Relaxed structures from a DFT study of Mo substituting for Ni at the Σ3 (111)[1-10] symmetric tilt grain boundary in CsCl-type NiAl

They can include metastable forms and reference structures, such as a clean host or a free molecule. Learned potentials proposed many of the starting structures, and made any amorphous part.

A periodic cell (Al64MoNi63), relaxed in r2SCAN with the first 20 atoms held:
128
Lattice="8.0999 0 0 4.05 7.0148 0 0 0 27.1272" pbc="T T T"
Al 1.012 0.585 0
Al 5.062 0.585 0
Al 3.037 4.092 0
Al 7.087 4.092 0
Ni 5.062 2.923 1.181
Ni 9.112 2.923 1.181
Ni 7.087 6.43 1.181
Ni 11.137 6.43 1.181
Al 3.037 1.754 1.759
Al 7.087 1.754 1.759
Al 5.062 5.261 1.759
Al 9.112 5.261 1.759
Al 3.037 1.754 25.368
Al 7.087 1.754 25.368
Al 5.062 5.261 25.368
Al 9.112 5.261 25.368
Ni 5.062 2.923 25.946
Ni 9.112 2.923 25.946
Ni 7.087 6.43 25.946
Ni 11.137 6.43 25.946
Ni 1.012 0.585 2.579
Ni 5.063 0.582 2.582
Ni 3.035 4.094 2.582
Ni 7.091 4.094 2.582
Al 5.064 2.924 3.52
Al 9.114 2.918 3.518
Al 7.084 6.435 3.518
Al 11.144 6.434 3.518
Ni 3.038 1.754 4.284
Ni 7.093 1.754 4.282
Ni 5.065 5.266 4.282
Ni 9.115 5.263 4.263
Al 1.015 0.587 5.121
Al 5.065 0.589 5.1
Al 3.043 4.093 5.1
Al 7.088 4.093 5.1
Ni 5.066 2.925 5.973
Ni 9.116 2.928 5.957
Ni 7.094 6.431 5.957
Ni 11.138 6.431 5.958
Al 3.034 1.752 6.767
Al 7.098 1.752 6.767
Al 5.066 5.271 6.767
Al 9.115 5.263 6.755
Ni 1.016 0.587 7.648
Ni 5.066 0.568 7.555
Ni 3.025 4.104 7.555
Ni 7.106 4.103 7.555
Al 5.066 2.925 8.392
Al 9.116 2.926 8.435
Al 7.091 6.433 8.435
Al 11.141 6.433 8.435
Ni 9.117 5.264 9.249
Ni 3.029 1.749 9.253
Ni 7.105 1.749 9.252
Ni 5.067 5.279 9.252
Al 5.068 0.54 10.019
Al 3.002 4.12 10.019
Al 7.135 4.12 10.02
Al 1.018 0.588 10.065
Mo 5.068 2.927 10.981
Ni 9.12 2.922 10.984
Ni 7.09 6.438 10.984
Ni 11.15 6.438 10.984
Al 9.12 5.266 11.809
Al 2.997 1.731 11.86
Al 7.143 1.731 11.86
Al 5.071 5.321 11.86
Ni 1.02 0.59 12.416
Ni 5.072 0.558 12.405
Ni 3.018 4.114 12.405
Ni 7.124 4.113 12.405
Al 5.071 2.928 13.626
Al 9.121 2.957 13.596
Al 7.121 6.421 13.596
Al 11.12 6.421 13.595
Ni 1.024 0.591 14.765
Ni 5.073 0.587 14.77
Ni 3.045 4.1 14.77
Ni 7.099 4.099 14.771
Al 3.04 1.756 15.356
Al 7.105 1.755 15.353
Al 5.072 5.276 15.353
Al 9.121 5.266 15.354
Ni 5.073 2.929 16.157
Ni 9.122 2.932 16.181
Ni 7.1 6.434 16.181
Ni 11.143 6.434 16.181
Al 1.02 0.589 17.108
Al 5.069 0.593 17.11
Al 3.048 4.094 17.11
Al 7.092 4.095 17.11
Ni 3.044 1.758 17.878
Ni 7.093 1.758 17.875
Ni 5.069 5.264 17.875
Ni 9.119 5.265 17.871
Al 5.068 2.927 18.696
Al 9.118 2.925 18.698
Al 7.092 6.434 18.698
Al 11.144 6.434 18.697
Ni 1.016 0.587 19.559
Ni 5.066 0.586 19.555
Ni 3.041 4.095 19.555
Ni 7.093 4.096 19.556
Al 3.043 1.757 20.361
Al 7.091 1.757 20.36
Al 5.067 5.263 20.36
Al 9.117 5.264 20.361
Ni 5.068 2.926 21.167
Ni 9.117 2.926 21.163
Ni 7.092 6.433 21.163
Ni 11.143 6.434 21.163
Al 1.016 0.587 22.024
Al 5.066 0.587 22.023
Al 3.041 4.095 22.023
Al 7.092 4.095 22.024
Ni 3.041 1.756 22.846
Ni 7.091 1.756 22.846
Ni 5.066 5.264 22.846
Ni 9.116 5.264 22.848
Al 5.065 2.925 23.609
Al 9.115 2.925 23.609
Al 7.09 6.432 23.609
Al 11.14 6.432 23.608
Ni 1.013 0.585 24.55
Ni 5.063 0.586 24.55
Ni 3.038 4.092 24.549
Ni 7.088 4.092 24.55

A periodic cell (Al64MoNi63), relaxed in r2SCAN with the first 20 atoms held:
128
Lattice="8.0999 0 0 4.05 7.0148 0 0 0 27.1272" pbc="T T T"
Al 1.012 0.585 0
Al 5.062 0.585 0
Al 3.037 4.092 0
Al 7.087 4.092 0
Ni 5.062 2.923 1.181
Ni 9.112 2.923 1.181
Ni 7.087 6.43 1.181
Ni 11.137 6.43 1.181
Al 3.037 1.754 1.759
Al 7.087 1.754 1.759
Al 5.062 5.261 1.759
Al 9.112 5.261 1.759
Al 3.037 1.754 25.368
Al 7.087 1.754 25.368
Al 5.062 5.261 25.368
Al 9.112 5.261 25.368
Ni 5.062 2.923 25.946
Ni 9.112 2.923 25.946
Ni 7.087 6.43 25.946
Ni 11.137 6.43 25.946
Ni 1.012 0.585 2.581
Ni 5.063 0.585 2.575
Ni 3.038 4.093 2.575
Ni 7.088 4.092 2.574
Al 5.065 2.925 3.515
Al 9.115 2.925 3.519
Al 7.091 6.432 3.519
Al 11.139 6.431 3.519
Ni 3.044 1.758 4.277
Ni 7.089 1.758 4.277
Ni 5.066 5.261 4.277
Ni 9.116 5.263 4.283
Al 1.017 0.587 5.105
Al 5.067 0.585 5.102
Al 3.04 4.096 5.102
Al 7.093 4.096 5.101
Ni 5.068 2.926 5.953
Ni 9.117 2.929 5.966
Ni 7.095 6.431 5.966
Ni 11.14 6.432 5.967
Al 3.042 1.757 6.756
Al 7.093 1.756 6.756
Al 5.067 5.265 6.756
Al 9.118 5.264 6.77
Ni 1.017 0.588 7.577
Ni 5.068 0.588 7.572
Ni 3.043 4.095 7.572
Ni 7.091 4.095 7.571
Al 5.069 2.927 8.423
Al 9.119 2.93 8.431
Al 7.097 6.433 8.431
Al 11.141 6.433 8.432
Ni 3.052 1.763 9.221
Ni 7.087 1.763 9.223
Ni 5.071 5.257 9.223
Ni 9.12 5.266 9.284
Al 1.02 0.589 10.022
Al 5.071 0.594 10.022
Al 3.05 4.095 10.022
Al 7.092 4.095 10.022
Ni 9.122 2.944 10.944
Ni 7.11 6.429 10.944
Ni 11.134 6.429 10.947
Ni 5.074 2.93 10.975
Al 3.096 1.788 11.735
Al 7.052 1.785 11.737
Al 5.072 5.215 11.737
Al 9.122 5.267 11.755
Ni 5.072 0.588 12.385
Ni 3.045 4.099 12.385
Ni 7.099 4.099 12.386
Mo 1.026 0.593 12.602
Al 5.072 2.929 13.566
Al 9.121 3.093 13.595
Al 7.239 6.353 13.595
Al 11.005 6.354 13.595
Ni 5.073 0.575 14.776
Ni 3.034 4.107 14.775
Ni 7.113 4.107 14.775
Ni 1.023 0.591 14.872
Al 3.051 1.762 15.262
Al 7.094 1.763 15.264
Al 5.073 5.263 15.264
Al 9.122 5.267 15.45
Ni 5.072 2.929 16.142
Ni 9.122 2.894 16.192
Ni 7.067 6.454 16.191
Ni 11.176 6.453 16.189
Al 5.07 0.574 17.107
Al 3.031 4.104 17.107
Al 7.107 4.104 17.106
Al 1.019 0.589 17.2
Ni 3.05 1.761 17.82
Ni 7.088 1.761 17.822
Ni 5.069 5.258 17.822
Ni 9.118 5.265 17.968
Al 5.068 2.927 18.678
Al 9.118 2.916 18.708
Al 7.084 6.439 18.708
Al 11.152 6.439 18.707
Ni 5.065 0.587 19.548
Ni 3.04 4.094 19.548
Ni 7.091 4.095 19.547
Ni 1.015 0.586 19.612
Al 3.045 1.759 20.35
Al 7.088 1.759 20.35
Al 5.066 5.259 20.35
Al 9.116 5.264 20.389
Ni 5.067 2.926 21.14
Ni 9.117 2.918 21.172
Ni 7.086 6.437 21.172
Ni 11.148 6.437 21.172
Al 1.016 0.587 22.042
Al 5.066 0.592 22.021
Al 3.045 4.092 22.021
Al 7.087 4.092 22.021
Ni 3.041 1.756 22.85
Ni 7.09 1.756 22.849
Ni 5.066 5.263 22.849
Ni 9.116 5.264 22.844
Al 5.065 2.924 23.603
Al 9.115 2.927 23.611
Al 7.092 6.431 23.611
Al 11.138 6.431 23.611
Ni 1.013 0.585 24.555
Ni 5.062 0.587 24.551
Ni 3.039 4.091 24.551
Ni 7.086 4.092 24.55

A slab (Al64MoNi63), relaxed in r2SCAN with the first 20 atoms held:
128
Lattice="8.0999 0 0 4.05 7.0148 0 0 0 38.69" pbc="T T F"
Al 3.035 1.76 18.097
Al 7.085 1.76 18.097
Al 5.06 5.267 18.097
Al 9.11 5.267 18.097
Ni 5.06 2.929 18.69
Ni 9.11 2.929 18.69
Ni 7.085 6.436 18.69
Ni 11.135 6.436 18.69
Al 1.01 0.59 19.867
Al 5.06 0.59 19.867
Al 3.035 4.098 19.867
Al 7.085 4.098 19.867
Ni 5.06 2.929 21.057
Ni 9.11 2.929 21.057
Ni 7.085 6.436 21.057
Ni 11.135 6.436 21.057
Al 3.035 1.76 21.625
Al 7.085 1.76 21.625
Al 5.06 5.267 21.625
Al 9.11 5.267 21.625
Al 5.058 2.924 6.521
Al 9.108 2.924 6.521
Al 7.083 6.432 6.521
Al 11.133 6.432 6.521
Ni 1.008 0.583 7.364
Ni 5.058 0.583 7.364
Ni 3.033 4.09 7.364
Ni 7.083 4.09 7.364
Al 3.033 1.753 8.039
Al 7.083 1.753 8.039
Al 5.058 5.26 8.039
Al 9.108 5.26 8.039
Ni 5.058 2.921 8.955
Ni 9.108 2.921 8.954
Ni 7.083 6.428 8.954
Ni 11.133 6.428 8.954
Al 1.008 0.584 9.78
Al 5.059 0.584 9.78
Al 3.033 4.092 9.78
Al 7.084 4.092 9.78
Ni 3.034 1.754 10.59
Ni 7.084 1.754 10.59
Ni 5.059 5.262 10.59
Ni 9.109 5.262 10.59
Al 5.059 2.923 11.421
Al 9.109 2.924 11.421
Al 7.084 6.431 11.421
Al 11.134 6.431 11.421
Ni 1.009 0.588 12.269
Ni 5.059 0.588 12.269
Ni 3.034 4.096 12.269
Ni 7.084 4.096 12.269
Al 3.034 1.756 13.082
Al 7.084 1.756 13.082
Al 5.059 5.264 13.082
Al 9.109 5.264 13.082
Ni 5.059 2.925 13.885
Ni 9.109 2.924 13.886
Ni 7.084 6.432 13.886
Ni 11.134 6.432 13.886
Al 1.009 0.588 14.749
Al 5.059 0.588 14.75
Al 3.034 4.095 14.749
Al 7.084 4.095 14.749
Ni 3.034 1.757 15.568
Ni 7.084 1.757 15.568
Ni 5.059 5.264 15.568
Ni 9.109 5.264 15.569
Al 5.059 2.927 16.341
Al 9.109 2.926 16.341
Al 7.084 6.434 16.341
Al 11.135 6.434 16.341
Ni 1.01 0.59 17.283
Ni 5.06 0.59 17.282
Ni 3.035 4.097 17.282
Ni 7.085 4.097 17.282
Ni 1.01 0.59 22.462
Ni 5.06 0.588 22.462
Ni 3.034 4.098 22.462
Ni 7.087 4.098 22.462
Al 5.06 2.927 23.406
Al 9.11 2.922 23.396
Al 7.08 6.438 23.396
Al 11.14 6.438 23.396
Ni 9.11 5.266 24.128
Ni 3.03 1.756 24.165
Ni 7.09 1.756 24.166
Ni 5.06 5.271 24.166
Al 1.01 0.589 25.014
Al 5.06 0.594 24.983
Al 3.039 4.095 24.983
Al 7.081 4.095 24.983
Ni 9.11 2.926 25.838
Ni 7.083 6.437 25.838
Ni 11.137 6.437 25.838
Ni 5.06 2.929 25.876
Al 9.11 5.267 26.617
Al 3.031 1.757 26.669
Al 7.089 1.757 26.669
Al 5.06 5.272 26.67
Ni 5.06 0.57 27.441
Ni 3.017 4.107 27.439
Ni 7.103 4.107 27.439
Ni 1.01 0.59 27.545
Al 5.06 2.929 28.34
Al 9.11 2.919 28.327
Al 7.077 6.44 28.327
Al 11.142 6.439 28.327
Ni 9.11 5.266 29.08
Ni 3.015 1.746 29.185
Ni 7.105 1.746 29.185
Ni 5.06 5.29 29.187
Al 5.06 0.554 29.879
Al 3.004 4.113 29.876
Al 7.115 4.114 29.876
Al 1.01 0.59 29.999
Ni 9.109 2.932 30.864
Ni 7.088 6.43 30.863
Ni 11.131 6.43 30.862
Mo 5.06 2.929 31.027
Al 9.11 5.265 31.62
Al 2.946 1.705 31.826
Al 7.172 1.704 31.826
Al 5.06 5.37 31.829
Ni 5.059 0.576 32.164
Ni 3.026 4.099 32.162
Ni 7.093 4.099 32.162
Ni 1.01 0.59 32.307

A slab (Al64MoNi63), relaxed in r2SCAN with the first 20 atoms held:
128
Lattice="8.0999 0 0 4.05 7.0148 0 0 0 38.69" pbc="T T F"
Al 3.035 1.76 18.097
Al 7.085 1.76 18.097
Al 5.06 5.267 18.097
Al 9.11 5.267 18.097
Ni 5.06 2.929 18.69
Ni 9.11 2.929 18.69
Ni 7.085 6.436 18.69
Ni 11.135 6.436 18.69
Al 1.01 0.59 19.867
Al 5.06 0.59 19.867
Al 3.035 4.098 19.867
Al 7.085 4.098 19.867
Ni 5.06 2.929 21.057
Ni 9.11 2.929 21.057
Ni 7.085 6.436 21.057
Ni 11.135 6.436 21.057
Al 3.035 1.76 21.625
Al 7.085 1.76 21.625
Al 5.06 5.267 21.625
Al 9.11 5.267 21.625
Al 9.11 2.922 6.427
Al 5.061 2.99 6.449
Al 7.027 6.395 6.452
Al 11.194 6.395 6.452
Ni 1.01 0.562 7.311
Ni 5.061 0.582 7.286
Ni 3.055 4.101 7.308
Ni 7.066 4.101 7.309
Al 9.11 5.301 7.95
Al 3.074 1.732 7.95
Al 7.047 1.732 7.951
Al 5.06 5.261 7.997
Ni 5.061 2.912 8.921
Mo 9.111 2.922 8.945
Ni 7.098 6.436 8.924
Ni 11.123 6.437 8.924
Al 5.06 0.588 9.736
Al 1.01 0.517 9.773
Al 3.095 4.128 9.773
Al 7.026 4.128 9.773
Ni 3.057 1.746 10.581
Ni 7.064 1.746 10.581
Ni 5.061 5.264 10.607
Ni 9.111 5.29 10.577
Al 5.061 2.926 11.42
Al 7.086 6.434 11.419
Al 11.135 6.434 11.419
Al 9.111 2.928 11.476
Ni 5.06 0.589 12.195
Ni 1.01 0.573 12.28
Ni 3.05 4.104 12.281
Ni 7.071 4.104 12.281
Al 3.043 1.753 13.079
Al 7.078 1.753 13.079
Al 5.06 5.265 13.096
Al 9.11 5.274 13.079
Ni 5.06 2.929 13.893
Ni 9.11 2.927 13.884
Ni 7.084 6.434 13.891
Ni 11.136 6.434 13.892
Al 5.06 0.589 14.733
Al 1.01 0.591 14.751
Al 3.033 4.095 14.751
Al 7.087 4.095 14.751
Ni 3.038 1.757 15.567
Ni 7.082 1.757 15.567
Ni 5.06 5.266 15.583
Ni 9.11 5.269 15.566
Al 5.06 2.923 16.342
Al 9.11 2.928 16.341
Al 7.089 6.437 16.342
Al 11.131 6.437 16.342
Ni 1.01 0.586 17.279
Ni 5.06 0.591 17.279
Ni 3.038 4.099 17.279
Ni 7.082 4.099 17.279
Ni 1.01 0.59 22.46
Ni 5.06 0.59 22.46
Ni 3.035 4.097 22.461
Ni 7.085 4.097 22.461
Al 5.06 2.926 23.397
Al 9.11 2.927 23.397
Al 7.085 6.434 23.397
Al 11.135 6.434 23.397
Ni 3.035 1.757 24.157
Ni 7.085 1.756 24.157
Ni 5.06 5.264 24.156
Ni 9.11 5.264 24.157
Al 1.01 0.587 24.991
Al 5.06 0.587 24.991
Al 3.035 4.094 24.991
Al 7.085 4.094 24.991
Ni 5.06 2.926 25.845
Ni 9.11 2.926 25.846
Ni 7.085 6.433 25.845
Ni 11.135 6.433 25.845
Al 3.035 1.755 26.654
Al 7.085 1.755 26.654
Al 5.06 5.263 26.653
Al 9.11 5.263 26.654
Ni 1.01 0.586 27.468
Ni 5.06 0.586 27.468
Ni 3.035 4.093 27.468
Ni 7.085 4.093 27.468
Al 5.06 2.925 28.331
Al 9.11 2.925 28.331
Al 7.085 6.432 28.331
Al 11.135 6.432 28.331
Ni 3.035 1.755 29.137
Ni 7.085 1.755 29.137
Ni 5.06 5.262 29.137
Ni 9.11 5.262 29.137
Al 1.01 0.586 29.917
Al 5.06 0.586 29.917
Al 3.035 4.094 29.917
Al 7.085 4.094 29.917
Ni 5.06 2.924 30.858
Ni 9.11 2.924 30.858
Ni 7.085 6.431 30.859
Ni 11.135 6.431 30.859
Al 3.035 1.755 31.674
Al 7.085 1.754 31.674
Al 5.06 5.262 31.674
Al 9.11 5.262 31.674
Ni 1.01 0.585 32.184
Ni 5.059 0.585 32.184
Ni 3.035 4.093 32.184
Ni 7.085 4.093 32.184

A slab (Al64MoNi63), relaxed in r2SCAN with the first 20 atoms held:
128
Lattice="8.0999 0 0 4.05 7.0148 0 0 0 38.69" pbc="T T F"
Al 3.035 1.76 18.097
Al 7.085 1.76 18.097
Al 5.06 5.267 18.097
Al 9.11 5.267 18.097
Ni 5.06 2.929 18.69
Ni 9.11 2.929 18.69
Ni 7.085 6.436 18.69
Ni 11.135 6.436 18.69
Al 1.01 0.59 19.867
Al 5.06 0.59 19.867
Al 3.035 4.098 19.867
Al 7.085 4.098 19.867
Ni 5.06 2.929 21.057
Ni 9.11 2.929 21.057
Ni 7.085 6.436 21.057
Ni 11.135 6.436 21.057
Al 3.035 1.76 21.625
Al 7.085 1.76 21.625
Al 5.06 5.267 21.625
Al 9.11 5.267 21.625
Al 9.106 3.115 6.448
Al 7.25 6.333 6.449
Al 10.967 6.334 6.449
Al 5.058 2.92 6.529
Mo 1.009 0.584 7.035
Ni 5.057 0.601 7.386
Ni 3.048 4.079 7.388
Ni 7.067 4.08 7.389
Al 3.041 1.756 8.064
Al 7.075 1.756 8.063
Al 5.057 5.249 8.06
Al 9.108 5.261 8.112
Ni 9.108 2.924 8.948
Ni 7.083 6.427 8.95
Ni 11.132 6.428 8.95
Ni 5.058 2.921 8.951
Al 1.008 0.586 9.719
Al 5.058 0.585 9.795
Al 3.034 4.092 9.797
Al 7.082 4.093 9.797
Ni 3.039 1.758 10.601
Ni 7.077 1.758 10.601
Ni 5.058 5.257 10.6
Ni 9.108 5.262 10.574
Al 5.058 2.925 11.434
Al 9.108 2.922 11.418
Al 7.08 6.434 11.419
Al 11.136 6.434 11.419
Ni 1.008 0.588 12.241
Ni 5.058 0.592 12.271
Ni 3.036 4.094 12.273
Ni 7.08 4.094 12.273
Al 3.031 1.755 13.086
Al 7.086 1.754 13.086
Al 5.058 5.267 13.086
Al 9.108 5.264 13.079
Ni 5.058 2.925 13.895
Ni 9.108 2.925 13.885
Ni 7.084 6.432 13.886
Ni 11.132 6.432 13.886
Al 1.008 0.587 14.738
Al 5.058 0.587 14.749
Al 3.033 4.096 14.749
Al 7.084 4.096 14.749
Ni 3.034 1.757 15.57
Ni 7.083 1.756 15.57
Ni 5.059 5.263 15.571
Ni 9.109 5.264 15.568
Al 5.059 2.926 16.343
Al 9.109 2.927 16.341
Al 7.084 6.434 16.341
Al 11.134 6.434 16.341
Ni 1.01 0.591 17.278
Ni 5.06 0.59 17.282
Ni 3.035 4.097 17.28
Ni 7.085 4.097 17.28
Ni 1.01 0.59 22.461
Ni 5.06 0.59 22.46
Ni 3.035 4.097 22.461
Ni 7.085 4.097 22.461
Al 5.06 2.926 23.397
Al 9.11 2.926 23.397
Al 7.085 6.434 23.397
Al 11.135 6.434 23.397
Ni 3.035 1.756 24.157
Ni 7.085 1.756 24.157
Ni 5.06 5.264 24.157
Ni 9.11 5.264 24.156
Al 1.01 0.587 24.991
Al 5.06 0.587 24.991
Al 3.035 4.094 24.991
Al 7.085 4.094 24.991
Ni 5.06 2.925 25.845
Ni 9.11 2.926 25.845
Ni 7.085 6.433 25.845
Ni 11.135 6.433 25.845
Al 3.035 1.755 26.653
Al 7.085 1.755 26.653
Al 5.06 5.262 26.653
Al 9.11 5.263 26.653
Ni 1.01 0.586 27.468
Ni 5.06 0.586 27.468
Ni 3.035 4.093 27.468
Ni 7.085 4.093 27.468
Al 5.06 2.925 28.331
Al 9.11 2.925 28.331
Al 7.085 6.432 28.331
Al 11.135 6.432 28.331
Ni 3.035 1.755 29.136
Ni 7.085 1.755 29.136
Ni 5.06 5.262 29.136
Ni 9.11 5.262 29.137
Al 1.01 0.586 29.917
Al 5.06 0.586 29.917
Al 3.035 4.093 29.917
Al 7.085 4.093 29.917
Ni 5.06 2.923 30.858
Ni 9.11 2.923 30.858
Ni 7.085 6.431 30.858
Ni 11.135 6.431 30.858
Al 3.035 1.754 31.673
Al 7.085 1.754 31.673
Al 5.06 5.262 31.673
Al 9.11 5.262 31.673
Ni 1.01 0.585 32.184
Ni 5.06 0.585 32.184
Ni 3.035 4.093 32.184
Ni 7.085 4.093 32.184

A slab (Al64MoNi63, net moment 2.2 μB), relaxed in r2SCAN with the first 20 atoms held:
128
Lattice="8.0999 0 0 4.05 7.0148 0 0 0 38.69" pbc="T T F"
Al 3.035 1.76 18.097
Al 7.085 1.76 18.097
Al 5.06 5.267 18.097
Al 9.11 5.267 18.097
Ni 5.06 2.929 18.69
Ni 9.11 2.929 18.69
Ni 7.085 6.436 18.69
Ni 11.135 6.436 18.69
Al 1.01 0.59 19.867
Al 5.06 0.59 19.867
Al 3.035 4.098 19.867
Al 7.085 4.098 19.867
Ni 5.06 2.929 21.057
Ni 9.11 2.929 21.057
Ni 7.085 6.436 21.057
Ni 11.135 6.436 21.057
Al 3.035 1.76 21.625
Al 7.085 1.76 21.625
Al 5.06 5.267 21.625
Al 9.11 5.267 21.625
Al 5.061 2.925 6.524
Al 9.111 2.925 6.524
Al 7.086 6.433 6.524
Al 11.136 6.433 6.524
Ni 1.011 0.584 7.367
Ni 5.061 0.584 7.367
Ni 3.036 4.091 7.367
Ni 7.086 4.091 7.367
Al 3.036 1.754 8.041
Al 7.086 1.753 8.041
Al 5.061 5.261 8.041
Al 9.111 5.261 8.041
Ni 5.061 2.922 8.956
Ni 9.111 2.922 8.956
Ni 7.086 6.429 8.956
Ni 11.136 6.429 8.956
Al 1.011 0.585 9.782
Al 5.061 0.585 9.782
Al 3.036 4.093 9.782
Al 7.086 4.093 9.782
Ni 3.036 1.755 10.591
Ni 7.086 1.755 10.591
Ni 5.061 5.263 10.591
Ni 9.111 5.263 10.591
Al 5.061 2.924 11.423
Al 9.111 2.924 11.423
Al 7.086 6.431 11.423
Al 11.136 6.431 11.423
Ni 1.011 0.589 12.27
Ni 5.061 0.589 12.27
Ni 3.036 4.096 12.27
Ni 7.086 4.096 12.27
Al 3.036 1.757 13.083
Al 7.086 1.757 13.083
Al 5.061 5.264 13.083
Al 9.111 5.264 13.084
Ni 5.061 2.925 13.886
Ni 9.111 2.925 13.886
Ni 7.086 6.433 13.886
Ni 11.136 6.433 13.886
Al 1.011 0.588 14.75
Al 5.061 0.588 14.75
Al 3.036 4.096 14.75
Al 7.085 4.096 14.75
Ni 3.035 1.757 15.568
Ni 7.085 1.757 15.568
Ni 5.06 5.265 15.568
Ni 9.11 5.265 15.57
Al 5.06 2.927 16.341
Al 9.11 2.927 16.342
Al 7.085 6.435 16.342
Al 11.136 6.435 16.342
Ni 1.01 0.59 17.283
Ni 5.06 0.59 17.282
Ni 3.035 4.098 17.282
Ni 7.085 4.098 17.282
Ni 1.01 0.59 22.46
Ni 5.06 0.588 22.462
Ni 3.033 4.098 22.462
Ni 7.087 4.098 22.462
Al 5.06 2.927 23.404
Al 9.11 2.921 23.396
Al 7.08 6.438 23.396
Al 11.14 6.438 23.396
Ni 9.11 5.265 24.128
Ni 3.031 1.756 24.164
Ni 7.09 1.756 24.164
Ni 5.06 5.27 24.164
Al 1.01 0.589 25.011
Al 5.06 0.593 24.982
Al 3.039 4.095 24.983
Al 7.081 4.095 24.983
Ni 9.11 2.926 25.837
Ni 7.083 6.437 25.837
Ni 11.137 6.437 25.837
Ni 5.06 2.928 25.872
Al 9.11 5.266 26.617
Al 3.031 1.756 26.667
Al 7.09 1.756 26.667
Al 5.06 5.272 26.668
Ni 5.06 0.573 27.437
Ni 3.02 4.106 27.437
Ni 7.1 4.106 27.437
Ni 1.01 0.59 27.54
Al 5.06 2.928 28.336
Al 9.11 2.917 28.325
Al 7.075 6.441 28.325
Al 11.145 6.441 28.325
Ni 9.11 5.265 29.075
Ni 3.023 1.75 29.189
Ni 7.097 1.75 29.189
Ni 5.06 5.28 29.189
Al 5.06 0.54 29.871
Al 2.994 4.12 29.871
Al 7.127 4.12 29.871
Al 1.01 0.59 29.992
Ni 9.11 2.934 30.864
Ni 7.09 6.432 30.863
Ni 11.13 6.432 30.863
Mo 5.06 2.926 31.035
Al 9.11 5.266 31.616
Al 2.937 1.702 31.821
Al 7.183 1.703 31.821
Al 5.06 5.376 31.818
Ni 5.061 0.599 32.157
Ni 3.042 4.092 32.158
Ni 7.078 4.093 32.158
Ni 1.01 0.587 32.307
